Relaxed structures from a DFT study of these cases:
- tetrakis(tert-butoxo)hafnium adsorbed on a full inhibitor layer of aniline (bound by aniline → C6H6N* + ½ H2; 5.4 per nm²) on bare Cu(111)
- the reaction [C6H6N]* + Hf(OtBu)4 → OtBu* + [C6H6N]Hf(OtBu)3 (Hf(OtBu)4 = tetrakis(tert-butoxo)hafnium) at a full inhibitor layer of aniline (bound by aniline → C6H6N* + ½ H2; 5.4 per nm²) on bare Cu(111)
- the reaction Hf(OtBu)4 → C16H35HfO4* + H* (by C-H scission; Hf(OtBu)4 = tetrakis(tert-butoxo)hafnium) at a full inhibitor layer of aniline (bound by aniline → C6H6N* + ½ H2; 5.4 per nm²) on bare Cu(111)
- tetrakis(tert-butoxo)hafnium adsorbed on a full inhibitor layer of aniline (bound by aniline → C6H6N* + ½ H2; 5.4 per nm²), less one molecule per cell, on bare Cu(111)
- the reaction Hf(OtBu)4 → C16H35HfO4* + H* (by C-H scission; Hf(OtBu)4 = tetrakis(tert-butoxo)hafnium) at a full inhibitor layer of aniline (bound by aniline → C6H6N* + ½ H2; 5.4 per nm²), less one molecule per cell, on bare Cu(111)
- the reaction [C6H6N]* + Hf(OtBu)4 → OtBu* + [C6H6N]Hf(OtBu)3 (Hf(OtBu)4 = tetrakis(tert-butoxo)hafnium) at a full inhibitor layer of aniline (bound by aniline → C6H6N* + ½ H2; 5.4 per nm²), less one molecule per cell, on bare Cu(111)
- the reaction Hf(OtBu)4 → Hf(OtBu)3* + OtBu* (Hf(OtBu)4 = tetrakis(tert-butoxo)hafnium) at a full inhibitor layer of aniline (bound by aniline → C6H6N* + ½ H2; 5.4 per nm²), less one molecule per cell, on bare Cu(111)

They can include metastable forms and reference structures, such as a clean host or a free molecule. Learned potentials proposed many of the starting structures, and made any amorphous part.

A slab (C58Cu108H78HfN7O4), relaxed in r2SCAN+rVV10 with the first 54 atoms held:
256
Lattice="13.0813 0 0 -6.5407 11.3288 0 0 0 32.5" pbc="T T F"
Cu 2.907 0 6
Cu 7.267 0 6
Cu 11.628 0 6
Cu 0.727 1.259 6
Cu 5.087 1.259 6
Cu 9.448 1.259 6
Cu -1.454 2.518 6
Cu 2.907 2.518 6
Cu 7.267 2.518 6
Cu 0.727 3.776 6
Cu 5.087 3.776 6
Cu 9.448 3.776 6
Cu -1.454 5.035 6
Cu 2.907 5.035 6
Cu 7.267 5.035 6
Cu -3.634 6.294 6
Cu 0.727 6.294 6
Cu 5.087 6.294 6
Cu -1.454 7.553 6
Cu 2.907 7.553 6
Cu 7.267 7.553 6
Cu -3.634 8.811 6
Cu 0.727 8.811 6
Cu 5.087 8.811 6
Cu -5.814 10.07 6
Cu -1.453 10.07 6
Cu 2.907 10.07 6
Cu 1.454 0 8.056
Cu 5.814 0 8.056
Cu 10.174 0 8.056
Cu -0.727 1.259 8.056
Cu 3.634 1.259 8.056
Cu 7.994 1.259 8.056
Cu 1.454 2.518 8.056
Cu 5.814 2.518 8.056
Cu 10.174 2.518 8.056
Cu -0.727 3.776 8.056
Cu 3.634 3.776 8.056
Cu 7.994 3.776 8.056
Cu -2.907 5.035 8.056
Cu 1.454 5.035 8.056
Cu 5.814 5.035 8.056
Cu -0.727 6.294 8.056
Cu 3.634 6.294 8.056
Cu 7.994 6.294 8.056
Cu -2.907 7.553 8.056
Cu 1.454 7.553 8.056
Cu 5.814 7.553 8.056
Cu -5.087 8.811 8.056
Cu -0.727 8.811 8.056
Cu 3.634 8.811 8.056
Cu -2.907 10.07 8.056
Cu 1.454 10.07 8.056
Cu 5.814 10.07 8.056
Cu 6.538 1.206 10.102
Cu 10.895 1.227 10.069
Cu 2.174 1.278 10.112
Cu -0.004 2.485 10.101
Cu 4.353 2.498 10.088
Cu 8.712 2.514 10.062
Cu 2.172 3.775 10.102
Cu 6.491 3.754 10.099
Cu 10.904 3.762 10.067
Cu 4.317 5.002 10.132
Cu 8.73 5.039 10.091
Cu 0.009 5.059 10.085
Cu -2.211 6.294 10.108
Cu 2.186 6.313 10.135
Cu 6.552 6.283 10.092
Cu 4.355 7.538 10.094
Cu -2.182 8.799 10.079
Cu 2.173 8.794 10.11
Cu 4.387 10.025 10.09
Cu -4.364 10.055 10.114
Cu -6.521 11.314 10.102
Cu -2.223 11.305 10.126
Cu 2.151 11.32 10.072
Cu -4.36 7.561 10.157
Cu 0.03 7.557 10.165
Cu 6.526 8.743 10.182
Cu -0.024 10.048 10.151
Cu 5.108 6.229 12.049
Cu 2.944 10.134 12.008
Cu 5.103 1.213 12.074
Cu 9.452 1.271 12.077
Cu 7.284 2.472 12.061
Cu 11.597 2.489 12.1
Cu 2.95 2.583 12.145
Cu 0.671 3.743 12.061
Cu 9.464 3.735 12.09
Cu 7.262 4.942 12.051
Cu -1.477 5.006 12.063
Cu -1.429 7.514 12.084
Cu 7.227 9.994 12.099
Cu 5.087 11.318 12.088
Cu 2.797 0.088 12.156
Cu 0.667 1.278 12.227
Cu 5.111 3.741 12.243
Cu 2.794 5.095 12.176
Cu -3.6 6.261 12.236
Cu 2.984 7.596 12.178
Cu -3.589 8.821 12.168
Cu -1.494 10.049 12.162
Cu 7.267 0.001 12.256
Cu 0.694 6.319 12.255
Cu 7.3 7.418 12.3
Cu 0.793 8.834 12.261
Cu 5.128 8.762 12.303
N 1.805 0.761 13.815
N 3.97 3.278 13.806
N -2.615 9.616 13.784
H 8.26 4.125 13.884
N 1.616 5.76 13.91
N 8.514 6.819 13.901
N 3.959 8.204 13.859
N 0.753 10.163 13.872
H -0.668 4.303 13.969
H 5.321 5.833 14.043
H -5.311 9.481 14.038
H -3.077 10.502 13.995
H 9.543 0.325 14.069
H 3.36 4.04 14.108
H 2.214 1.618 14.182
H 3.502 9.055 14.186
H -0.171 9.882 14.197
H 6.306 1.984 14.275
H 2.275 6.453 14.257
H -1.448 7.211 14.341
H -4.254 7.722 14.25
C 1.13 0.133 14.873
C -0.179 4.426 14.94
C 8.399 4.567 14.878
C -5.684 10.092 14.863
C 4.371 2.615 14.985
C 1.003 5.176 15.026
C 8.503 5.955 15.007
C 5.008 6.277 14.994
C 4.315 7.492 15.017
C -2.267 9.09 15.038
C 1.508 10.421 15.025
C 2.648 11.235 15.014
C 5.606 1.974 15.112
C -1.667 7.838 15.21
H 8.424 2.648 15.812
H -1.726 3.348 15.943
H 6.608 8.399 15.906
C 6.777 9.467 15.937
C 0.731 0.869 15.997
H 0.893 1.937 16.014
H 2.598 3.188 16.041
C 8.479 3.718 15.969
H 10.726 0.884 16.129
C 3.539 2.659 16.112
C -0.789 3.883 16.06
H 5.904 4.685 16.108
H -2.987 10.841 16.07
C 9.847 0.252 16.186
C 5.356 5.617 16.164
C -2.543 9.857 16.185
C 5.991 1.42 16.324
C 1.554 5.35 16.309
C 8.656 6.464 16.308
C 3.986 8.019 16.274
H 3.472 8.966 16.325
H 0.21 9.287 16.313
C 1.078 9.931 16.272
H 6.97 0.975 16.414
H 2.469 5.92 16.419
C -1.379 7.362 16.482
H -4.331 7.535 16.451
H -0.944 6.381 16.592
C 0.117 0.246 17.07
C 6.41 10.205 17.054
C 8.637 4.236 17.249
C 3.918 2.087 17.316
C -0.224 4.055 17.32
C 5.153 1.459 17.432
C 0.955 4.789 17.427
C 8.719 5.617 17.404
C 5.028 6.158 17.403
C 4.344 7.368 17.444
C -2.242 9.381 17.449
C 1.714 10.305 17.445
C 2.833 11.137 17.416
C -1.664 8.125 17.609
H -0.179 0.847 17.924
H 5.929 9.718 17.892
H 8.697 3.574 18.105
H 3.243 2.14 18.164
H -0.704 3.643 18.2
H 9.874 0.1 18.332
H 5.317 5.645 18.313
H -2.461 9.994 18.316
H 5.459 1 18.366
H 1.418 4.938 18.396
H 8.851 6.05 18.389
H 4.082 7.821 18.393
H 1.321 9.946 18.391
H -1.437 7.755 18.602
H 1.34 7.477 18.934
H -4.461 8.573 18.939
H -4.468 11.082 19.126
H 7.605 1.518 19.226
H 5.485 2.705 19.918
H -0.577 6.098 19.853
C 1.804 7.453 19.923
H 7.133 8.444 19.889
H 2.486 6.601 19.963
C -4.859 8.499 19.952
H 2.388 8.368 20.051
C -4.859 11.006 20.143
H -5.948 11.067 20.091
C 7.942 1.538 20.264
H 8.569 0.661 20.438
H 8.547 2.435 20.417
H 8.592 7.577 20.407
H 2.052 0.525 20.726
C -0.108 6.106 20.838
C -4.418 9.697 20.788
H 0.501 5.204 20.935
O -0.095 8.494 20.911
O -3.004 9.694 20.856
O 6.019 0.325 20.982
C 5.829 2.708 20.953
C 0.745 7.36 21.015
H 6.351 3.649 21.138
C 6.749 1.518 21.214
Hf -1.22 9.934 21.534
H 4.959 2.658 21.611
H -0.893 6.077 21.598
C -4.966 9.591 22.208
H 7.023 9.577 22.207
C 1.4 7.368 22.394
H 2.071 6.515 22.516
H 1.978 8.286 22.528
C 7.225 1.524 22.665
H -4.608 8.674 22.681
H -4.631 10.442 22.805
H 7.868 0.661 22.854
H 7.789 2.432 22.889
H 0.636 7.325 23.172
H 6.369 1.469 23.341
O -1.26 9.887 23.441
H -2.879 8.236 24.703
H -1.224 7.61 24.783
C -1.362 9.765 24.846
H -3.307 10.701 24.909
H 0.716 9.21 25.041
H 4.59 0.501 25.074
C -1.901 8.374 25.167
H 0.41 10.948 25.192
C 0.029 9.957 25.442
C -2.319 10.841 25.351
H -2.005 8.235 26.245
H -2.415 10.797 26.437
H 0.003 9.859 26.529

A slab (C58Cu108H78HfN7O4), relaxed in r2SCAN+rVV10 with the first 54 atoms held:
256
Lattice="13.0813 0 0 -6.5407 11.3288 0 0 0 32.5" pbc="T T F"
Cu 2.907 0 6
Cu 7.267 0 6
Cu 11.628 0 6
Cu 0.727 1.259 6
Cu 5.087 1.259 6
Cu 9.448 1.259 6
Cu -1.454 2.518 6
Cu 2.907 2.518 6
Cu 7.267 2.518 6
Cu 0.727 3.776 6
Cu 5.087 3.776 6
Cu 9.448 3.776 6
Cu -1.454 5.035 6
Cu 2.907 5.035 6
Cu 7.267 5.035 6
Cu -3.634 6.294 6
Cu 0.727 6.294 6
Cu 5.087 6.294 6
Cu -1.454 7.553 6
Cu 2.907 7.553 6
Cu 7.267 7.553 6
Cu -3.634 8.811 6
Cu 0.727 8.811 6
Cu 5.087 8.811 6
Cu -5.814 10.07 6
Cu -1.453 10.07 6
Cu 2.907 10.07 6
Cu 1.454 0 8.056
Cu 5.814 0 8.056
Cu 10.174 0 8.056
Cu -0.727 1.259 8.056
Cu 3.634 1.259 8.056
Cu 7.994 1.259 8.056
Cu 1.454 2.518 8.056
Cu 5.814 2.518 8.056
Cu 10.174 2.518 8.056
Cu -0.727 3.776 8.056
Cu 3.634 3.776 8.056
Cu 7.994 3.776 8.056
Cu -2.907 5.035 8.056
Cu 1.454 5.035 8.056
Cu 5.814 5.035 8.056
Cu -0.727 6.294 8.056
Cu 3.634 6.294 8.056
Cu 7.994 6.294 8.056
Cu -2.907 7.553 8.056
Cu 1.454 7.553 8.056
Cu 5.814 7.553 8.056
Cu -5.087 8.811 8.056
Cu -0.727 8.811 8.056
Cu 3.634 8.811 8.056
Cu -2.907 10.07 8.056
Cu 1.454 10.07 8.056
Cu 5.814 10.07 8.056
Cu -0.001 0.006 10.115
Cu 8.682 0.009 10.052
Cu 6.537 1.214 10.097
Cu 2.168 1.289 10.131
Cu 10.908 1.268 10.102
Cu 4.343 2.502 10.082
Cu 8.726 2.504 10.08
Cu 10.917 3.729 10.107
Cu 2.171 3.785 10.127
Cu 6.491 3.751 10.089
Cu 4.317 5.005 10.135
Cu 8.728 5.02 10.09
Cu 0.007 5.053 10.109
Cu -2.221 6.259 10.108
Cu 2.191 6.323 10.14
Cu 6.548 6.274 10.082
Cu 0.039 7.545 10.137
Cu 4.367 7.544 10.076
Cu 8.719 7.543 10.133
Cu -2.179 8.778 10.058
Cu 2.186 8.821 10.099
Cu 6.539 8.753 10.145
Cu 4.388 10.047 10.07
Cu -4.352 10.058 10.093
Cu -0.024 10.051 10.13
Cu -2.223 11.307 10.109
Cu -0.022 2.482 10.172
Cu 7.261 4.929 12.048
Cu -1.417 7.476 12.03
Cu 7.263 10.027 12.048
Cu 2.904 10.194 12.005
Cu 11.634 0.022 12.133
Cu 5.091 1.221 12.051
Cu 9.442 1.289 12.129
Cu 7.283 2.462 12.066
Cu 9.458 3.734 12.097
Cu 0.706 3.766 12.096
Cu -1.467 4.983 12.092
Cu 5.112 6.241 12.05
Cu 3.032 7.678 12.141
Cu -3.62 8.775 12.12
Cu -1.553 10.018 12.109
Cu 2.849 0.072 12.163
Cu 2.958 2.625 12.179
Cu 5.125 3.726 12.217
Cu 2.856 5.169 12.215
Cu 9.417 6.217 12.242
Cu 7.261 7.443 12.245
Cu 0.793 8.801 12.186
Cu 5.168 8.792 12.209
Cu 0.714 1.245 12.273
Cu 0.715 6.279 12.302
Cu 0.672 11.327 12.253
Cu -1.449 2.529 12.485
H 10.148 0.05 13.028
N 1.891 0.722 13.843
N 4.027 3.31 13.836
H -1.732 6.697 13.801
N 3.944 8.57 13.778
N -2.606 9.308 13.761
N 0.536 10.064 13.763
H 6.829 4.508 13.933
N 1.978 6.013 13.886
N 8.269 6.838 13.854
H 3.499 9.474 13.945
H -0.405 9.69 13.91
H 7.006 9.729 13.963
H 5.152 0.848 14.147
H 3.605 4.195 14.115
H 2.366 6.941 14.054
H -3.027 10.155 14.14
H 2.392 1.544 14.173
H -4.374 7.683 14.214
H 9.397 2.312 14.305
H 1.312 3.524 14.439
C -1.031 2.826 14.46
H -0.869 3.902 14.535
H 5.073 6.196 14.461
H -0.075 2.321 14.56
C -1.743 7.219 14.767
H 8.149 0.898 14.893
C 7.32 4.804 14.868
C -2.221 8.529 14.867
C -5.635 10.072 14.908
H 11.143 0.307 14.99
C 4.373 2.664 15.032
C 8.033 6.004 14.954
C -4.951 11.287 14.977
C 4.933 1.384 15.074
H 9.712 3.867 15.086
C 4.327 8.13 15.055
C 1.043 10.183 15.081
C 9.724 2.785 15.238
C 1.771 5.462 15.159
C 1.385 4.139 15.329
C 4.891 6.878 15.293
C 8.082 0.059 15.571
C 11.124 2.384 15.594
H 0.467 8.188 15.59
H 6.675 3.021 15.846
H -1.039 5.466 15.788
C 11.352 0.912 15.875
C -1.378 6.49 15.887
H 6.766 8.323 15.915
H 9.025 2.55 16.029
C 7.174 3.972 15.961
C 0.866 9.12 15.967
C 7.269 9.272 16.02
H 3.656 9.941 15.981
C 2.023 0.375 16.246
H 12.396 0.752 16.151
C 8.544 6.354 16.212
H 2.373 7.228 16.229
C 4.109 8.976 16.152
C -2.344 9.066 16.151
C 5.227 0.778 16.286
H 2.551 1.313 16.342
C 4.153 3.315 16.258
H 3.765 4.323 16.258
C 2.003 6.22 16.317
H -4.005 7.287 16.318
H -2.752 10.058 16.257
H -0.882 11.119 16.297
C 1.136 3.615 16.586
C 5.211 6.495 16.588
H 10.725 0.566 16.695
H 0.797 2.593 16.68
H 5.64 5.523 16.759
C 8.345 0.207 16.928
O -1.69 3.076 16.851
C 7.695 4.331 17.198
C -1.481 7.055 17.151
H 8.659 1.164 17.326
C 8.379 5.532 17.315
C -1.974 8.346 17.272
C 1.154 9.263 17.312
C -5.34 9.675 17.26
C 4.439 8.592 17.438
C -4.707 10.904 17.363
C 4.967 1.417 17.491
C 4.438 2.701 17.466
C 1.791 5.688 17.574
C 1.324 4.387 17.724
C 4.992 7.34 17.668
C 1.621 10.473 17.803
H 7.599 3.661 18.038
H -1.225 6.463 18.017
H 1.013 8.418 17.975
H 7.613 9.032 18.123
H -2.078 8.812 18.247
H 8.805 5.837 18.267
H 4.261 9.282 18.256
H -4.31 11.232 18.314
H 5.183 0.914 18.425
H 4.244 3.241 18.387
H 2.005 6.301 18.442
H 1.149 3.967 18.708
H 5.256 7.019 18.669
Hf 11.127 3.275 18.792
H 6.233 11.21 18.806
H 1.852 10.584 18.856
H 1.644 1.705 19.123
H 6.693 2.39 19.308
O 9.367 2.675 19.361
O -1.714 5.028 19.604
H -0.02 7.119 19.569
H 7.456 0.854 19.714
O -0.783 2.201 19.856
H -2.519 7.505 19.895
C 6.161 11.194 19.892
C 7.226 1.85 20.088
H 7.617 4.54 20.142
C 1.481 1.573 20.193
H 5.125 10.981 20.168
H 0.747 5.723 20.343
H 6.793 10.388 20.271
C 0.024 1.215 20.474
C 8.494 2.591 20.488
C -0.011 6.499 20.465
H 2.156 0.798 20.561
H 1.73 2.512 20.693
C -1.378 5.863 20.707
C -2.444 6.949 20.829
C 8.129 4.001 20.941
H 6.562 1.753 20.95
H -3.421 6.514 21.042
H 9.027 4.555 21.205
H 9.496 0.842 21.253
H 0.27 7.126 21.314
C 9.212 1.838 21.602
H -2.194 7.646 21.632
H 7.471 3.968 21.812
H 10.119 2.368 21.895
H -0.56 4.236 21.855
C -0.217 1.219 21.982
C -1.304 5.024 21.98
H 11.831 0.963 22.21
H -2.264 4.556 22.203
H 0.006 2.197 22.409
H 0.432 0.482 22.461
H 8.571 1.73 22.479
H -1.019 5.642 22.834

A slab (C58Cu108H78HfN7O4), relaxed in r2SCAN+rVV10 with the first 54 atoms held:
256
Lattice="13.0813 0 0 -6.5407 11.3288 0 0 0 32.5" pbc="T T F"
Cu 2.907 0 6
Cu 7.267 0 6
Cu 11.628 0 6
Cu 0.727 1.259 6
Cu 5.087 1.259 6
Cu 9.448 1.259 6
Cu -1.454 2.518 6
Cu 2.907 2.518 6
Cu 7.267 2.518 6
Cu 0.727 3.776 6
Cu 5.087 3.776 6
Cu 9.448 3.776 6
Cu -1.454 5.035 6
Cu 2.907 5.035 6
Cu 7.267 5.035 6
Cu -3.634 6.294 6
Cu 0.727 6.294 6
Cu 5.087 6.294 6
Cu -1.454 7.553 6
Cu 2.907 7.553 6
Cu 7.267 7.553 6
Cu -3.634 8.811 6
Cu 0.727 8.811 6
Cu 5.087 8.811 6
Cu -5.814 10.07 6
Cu -1.453 10.07 6
Cu 2.907 10.07 6
Cu 1.454 0 8.056
Cu 5.814 0 8.056
Cu 10.174 0 8.056
Cu -0.727 1.259 8.056
Cu 3.634 1.259 8.056
Cu 7.994 1.259 8.056
Cu 1.454 2.518 8.056
Cu 5.814 2.518 8.056
Cu 10.174 2.518 8.056
Cu -0.727 3.776 8.056
Cu 3.634 3.776 8.056
Cu 7.994 3.776 8.056
Cu -2.907 5.035 8.056
Cu 1.454 5.035 8.056
Cu 5.814 5.035 8.056
Cu -0.727 6.294 8.056
Cu 3.634 6.294 8.056
Cu 7.994 6.294 8.056
Cu -2.907 7.553 8.056
Cu 1.454 7.553 8.056
Cu 5.814 7.553 8.056
Cu -5.087 8.811 8.056
Cu -0.727 8.811 8.056
Cu 3.634 8.811 8.056
Cu -2.907 10.07 8.056
Cu 1.454 10.07 8.056
Cu 5.814 10.07 8.056
Cu 8.683 0.006 10.047
Cu -0.001 0.002 10.111
Cu 6.537 1.213 10.089
Cu 2.166 1.288 10.124
Cu 10.908 1.262 10.098
Cu 4.341 2.5 10.078
Cu 8.724 2.499 10.075
Cu 6.489 3.749 10.086
Cu 10.916 3.723 10.105
Cu 2.168 3.783 10.125
Cu 0.005 5.048 10.106
Cu 4.314 5.001 10.131
Cu 8.725 5.014 10.088
Cu -2.225 6.252 10.103
Cu 2.19 6.321 10.134
Cu 6.546 6.268 10.078
Cu 0.036 7.539 10.13
Cu 4.366 7.541 10.074
Cu 8.716 7.535 10.133
Cu 6.538 8.746 10.142
Cu -2.183 8.773 10.053
Cu 2.185 8.817 10.095
Cu -0.026 10.047 10.12
Cu 4.389 10.043 10.069
Cu -4.353 10.053 10.088
Cu -2.225 11.304 10.099
Cu -0.025 2.478 10.167
Cu 5.091 1.218 12.04
Cu 7.259 4.927 12.049
Cu 5.108 6.238 12.043
Cu -1.424 7.474 12.02
Cu 7.258 10.023 12.043
Cu 2.906 10.194 12.001
Cu 11.636 0.021 12.13
Cu 2.848 0.067 12.146
Cu 9.446 1.29 12.124
Cu 7.285 2.462 12.061
Cu 9.46 3.727 12.088
Cu 0.701 3.761 12.095
Cu -1.47 4.978 12.086
Cu 3.031 7.68 12.138
Cu -3.628 8.769 12.116
Cu -1.561 10.015 12.094
Cu 7.215 0.002 12.228
Cu 2.961 2.628 12.174
Cu 5.128 3.724 12.21
Cu 2.851 5.17 12.213
Cu 9.413 6.209 12.244
Cu 7.258 7.434 12.247
Cu 0.788 8.797 12.174
Cu 5.166 8.789 12.212
Cu 0.716 1.243 12.268
Cu 0.709 6.276 12.292
Cu -1.444 2.522 12.513
H 10.152 0.053 13.026
N 0.526 10.073 13.733
N 1.918 0.714 13.826
N 4.041 3.311 13.833
H -1.742 6.718 13.773
N 3.942 8.58 13.781
N -2.621 9.323 13.75
N 1.972 6.016 13.879
N 8.255 6.801 13.861
H 3.499 9.484 13.945
H -0.42 9.714 13.877
H 6.896 4.414 13.954
H 2.35 6.949 14.04
H 7.055 9.704 13.978
H 2.423 1.537 14.148
H 3.624 4.198 14.109
H -3.043 10.169 14.127
H 5.135 0.834 14.167
H -4.395 7.65 14.22
H 9.429 2.384 14.384
C -0.976 2.789 14.479
H 1.365 3.513 14.475
H -0.799 3.863 14.542
H 5.112 6.225 14.458
H -0.022 2.274 14.574
C -1.773 7.227 14.745
H 8.229 0.876 14.878
C 7.346 4.751 14.895
C -2.255 8.535 14.855
C -5.621 10.084 14.924
H 11.106 0.3 15.026
C 4.4 2.677 15.033
C 8.021 5.973 14.97
C -4.938 11.301 14.972
C 4.941 1.389 15.089
C 4.319 8.138 15.059
C 1.022 10.185 15.054
H 9.798 3.906 15.201
C 1.775 5.477 15.16
C 9.794 2.821 15.32
C 4.905 6.896 15.293
C 1.425 4.147 15.351
H 0.401 8.198 15.538
C 8.093 0.043 15.554
C 11.19 2.374 15.632
H -1.064 5.467 15.749
C 11.361 0.894 15.907
H 6.738 2.967 15.893
C -1.416 6.486 15.858
C 0.8 9.123 15.931
C 7.206 3.934 16.003
H 6.748 8.374 15.975
H 3.605 9.931 15.993
H 9.115 2.577 16.126
C -2.398 9.057 16.144
C 7.25 9.325 16.06
C 2.026 0.42 16.231
H 12.401 0.687 16.165
H 3.821 4.362 16.237
C 8.505 6.356 16.228
H 2.322 7.28 16.194
C 4.074 8.973 16.16
C 5.234 0.796 16.308
H 2.57 1.35 16.305
C 4.201 3.351 16.25
C 1.984 6.263 16.304
H -4.071 7.305 16.325
H -2.806 10.05 16.257
H -0.898 11.127 16.33
C 1.211 3.635 16.621
C 5.225 6.512 16.588
H 10.733 0.576 16.739
H 0.911 2.605 16.734
H 5.678 5.549 16.754
C 8.302 0.186 16.92
O -1.56 3.052 16.878
C -1.538 7.034 17.127
C 7.704 4.323 17.241
H 8.65 1.133 17.316
C 8.353 5.544 17.342
C -2.041 8.321 17.26
C 1.024 9.265 17.287
C -5.388 9.77 17.298
C 4.4 8.586 17.447
C -4.737 10.993 17.371
C 5.002 1.462 17.506
C 4.49 2.753 17.465
C 1.797 5.747 17.571
C 1.383 4.431 17.744
C 4.979 7.344 17.672
C 1.479 10.473 17.794
H 0.832 8.428 17.946
H -1.272 6.435 17.985
H 7.611 3.67 18.096
H -2.164 8.771 18.24
H 7.538 9.159 18.179
H 2.191 0.021 18.316
H 8.759 5.873 18.293
H 4.199 9.265 18.268
H 5.222 0.975 18.448
H 4.315 3.311 18.378
H 1.989 6.384 18.427
H 1.245 4.022 18.738
H 5.244 7.022 18.672
Hf -1.638 3.263 18.833
H 1.605 10.595 18.86
H 7.438 1.495 19.109
H 2.09 1.792 19.265
H -6.289 11.068 19.33
O 9.723 2.718 19.531
H -0.552 7.651 19.518
O -1.356 5.044 19.571
H 9.719 0.154 19.717
O -0.428 2.146 19.815
H -3.009 7.11 19.761
C 7.53 1.942 20.097
H 7.091 2.941 20.062
C 1.885 1.878 20.332
H 0.646 6.608 20.299
C -0.339 7.064 20.41
C -6.281 11.265 20.398
C 8.99 2.02 20.53
H 2.018 2.925 20.615
C -1.391 5.979 20.64
C 9.602 0.631 20.69
C 0.462 1.428 20.655
C -2.788 6.592 20.696
H 6.952 1.341 20.804
H 9.547 5.808 20.839
H 5.846 10.935 20.809
H 2.618 1.281 20.881
H -5.488 10.675 20.864
H 10.591 0.717 21.137
H -0.309 7.743 21.266
H 2.445 11.323 21.329
H -2.869 7.307 21.517
H 8.732 3.799 21.733
C 9.084 2.774 21.852
H -0.047 4.863 21.894
C -1.062 5.262 21.943
C 0.154 1.742 22.117
H -1.752 4.438 22.113
H 10.116 2.793 22.205
H 0.311 2.798 22.331
H 12.201 1.489 22.356
H 8.474 2.286 22.616
H 0.805 1.157 22.771
H -1.121 5.947 22.792
